Relaxed structures: LaOAt

In a sheet of LaOAt, one O atom in 8 was replaced by S or Se. All runs used one cell of 24 atoms, in which the atoms and the in-plane lattice relaxed.

A sheet of LaOAt, relaxed in HSE06 (VASP):
24
Lattice="-8.3416 0 0 0 -8.3416 0 0 0 19.3292" pbc="T T F"
At -6.256 -4.171 6.467
At -2.085 -4.171 6.467
At -6.256 0 6.467
At -2.085 0 6.467
La -4.171 -6.256 8.497
La 0 -6.256 8.497
La -4.171 -2.085 8.497
La 0 -2.085 8.497
O -6.256 -6.256 9.665
O -2.085 -6.256 9.665
O -4.171 -4.171 9.665
O 0 -4.171 9.665
O -6.256 -2.085 9.665
O -2.085 -2.085 9.665
O -4.171 0 9.665
O 0 0 9.665
La -6.256 -4.171 10.832
La -2.085 -4.171 10.832
La -6.256 0 10.832
La -2.085 0 10.832
At -4.171 -6.256 12.862
At 0 -6.256 12.862
At -4.171 -2.085 12.862
At 0 -2.085 12.862

S substituting for O in a sheet of LaOAt, 1 in 8, relaxed in HSE06 (VASP):
24
Lattice="-8.4903 0 0 0 -8.4903 0 0 0 19.3292" pbc="T T F"
At -6.333 -4.245 6.412
At -2.157 -4.245 6.412
At -6.354 0 6.486
At -2.137 0 6.486
La 0 -6.189 8.368
La 0 -2.301 8.368
La -4.245 -6.351 8.527
La -4.245 -2.139 8.527
O 0 -4.245 9.603
O -6.313 -6.313 9.665
O -2.177 -6.313 9.665
O -4.245 -4.245 9.665
O -6.313 -2.177 9.665
O -2.177 -2.177 9.665
O -4.245 0 9.726
S 0 0 9.665
La -6.351 -4.245 10.802
La -2.139 -4.245 10.802
La -6.189 0 10.961
La -2.301 0 10.961
At 0 -6.354 12.843
At 0 -2.137 12.843
At -4.245 -6.333 12.917
At -4.245 -2.157 12.917

S substituting for O in a sheet of LaOAt, 1 in 8, relaxed in PBEsol (VASP):
24
Lattice="-8.4068 0 0 0 -8.4068 0 0 0 19.3292" pbc="T T F"
At -6.257 -4.203 6.452
At -2.15 -4.203 6.452
At -6.296 0 6.529
At -2.111 0 6.529
La 0 -6.132 8.37
La 0 -2.275 8.37
La -4.203 -6.292 8.522
La -4.203 -2.115 8.522
O 0 -4.203 9.621
O -6.26 -6.26 9.665
O -2.147 -6.26 9.665
O -4.203 -4.203 9.665
O -6.26 -2.147 9.665
O -2.147 -2.147 9.665
O -4.203 0 9.708
S 0 0 9.665
La -6.292 -4.203 10.807
La -2.115 -4.203 10.807
La -6.132 0 10.959
La -2.275 0 10.959
At 0 -6.296 12.801
At 0 -2.111 12.801
At -4.203 -6.257 12.877
At -4.203 -2.15 12.877

S substituting for O in a sheet of LaOAt, 1 in 8, relaxed in r2SCAN (VASP):
24
Lattice="-8.5227 0 0 0 -8.5227 0 0 0 19.3292" pbc="T T F"
At -6.353 -4.261 6.411
At -2.17 -4.261 6.411
At -6.375 0 6.484
At -2.148 0 6.484
La 0 -6.214 8.366
La 0 -2.309 8.366
La -4.261 -6.376 8.522
La -4.261 -2.147 8.522
O 0 -4.261 9.606
O -6.338 -6.338 9.665
O -2.185 -6.338 9.665
O -4.261 -4.261 9.665
O -6.338 -2.185 9.665
O -2.185 -2.185 9.665
O -4.261 0 9.723
S 0 0 9.665
La -6.376 -4.261 10.807
La -2.147 -4.261 10.807
La -6.214 0 10.963
La -2.309 0 10.963
At 0 -6.375 12.845
At 0 -2.148 12.845
At -4.261 -6.353 12.918
At -4.261 -2.17 12.918

Se substituting for O in a sheet of LaOAt, 1 in 8, relaxed in HSE06 (VASP):
24
Lattice="-8.5372 0 0 0 -8.5372 0 0 0 19.3292" pbc="T T F"
At -6.355 -4.269 6.392
At -2.182 -4.269 6.392
At -6.378 0 6.483
At -2.159 0 6.483
La 0 -6.179 8.316
La 0 -2.358 8.316
La -4.269 -6.384 8.542
La -4.269 -2.154 8.542
O 0 -4.269 9.573
O -6.328 -6.328 9.665
O -2.209 -6.328 9.665
O -4.269 -4.269 9.665
O -6.328 -2.209 9.665
O -2.209 -2.209 9.665
Se 0 0 9.665
O -4.269 0 9.756
La -6.384 -4.269 10.788
La -2.154 -4.269 10.788
La -6.179 0 11.014
La -2.358 0 11.014
At 0 -6.378 12.846
At 0 -2.159 12.846
At -4.269 -6.355 12.938
At -4.269 -2.182 12.938

Se substituting for O in a sheet of LaOAt, 1 in 8, relaxed in PBEsol (VASP):
24
Lattice="-8.4497 0 0 0 -8.4497 0 0 0 19.3292" pbc="T T F"
At -6.271 -4.225 6.433
At -2.179 -4.225 6.433
At -6.319 0 6.527
At -2.13 0 6.527
La 0 -6.118 8.32
La 0 -2.331 8.32
La -4.225 -6.322 8.534
La -4.225 -2.128 8.534
O 0 -4.225 9.595
O -6.275 -6.275 9.665
O -2.175 -6.275 9.665
O -4.225 -4.225 9.665
O -6.275 -2.175 9.665
O -2.175 -2.175 9.665
O -4.225 0 9.734
Se 0 0 9.665
La -6.322 -4.225 10.796
La -2.128 -4.225 10.796
La -6.118 0 11.009
La -2.331 0 11.009
At 0 -6.319 12.803
At 0 -2.13 12.803
At -4.225 -6.271 12.896
At -4.225 -2.179 12.896

Se substituting for O in a sheet of LaOAt, 1 in 8, relaxed in r2SCAN (VASP):
24
Lattice="-8.5648 0 0 0 -8.5648 0 0 0 19.3292" pbc="T T F"
At -6.371 -4.282 6.392
At -2.194 -4.282 6.392
At -6.396 0 6.481
At -2.169 0 6.481
La 0 -6.201 8.312
La 0 -2.363 8.312
La -4.282 -6.404 8.534
La -4.282 -2.161 8.534
O 0 -4.282 9.579
O -6.349 -6.349 9.665
O -2.216 -6.349 9.665
O -4.282 -4.282 9.665
O -6.349 -2.216 9.665
O -2.216 -2.216 9.665
Se 0 0 9.665
O -4.282 0 9.75
La -6.404 -4.282 10.795
La -2.161 -4.282 10.795
La -6.201 0 11.017
La -2.363 0 11.017
At 0 -6.396 12.848
At 0 -2.169 12.848
At -4.282 -6.371 12.938
At -4.282 -2.194 12.938
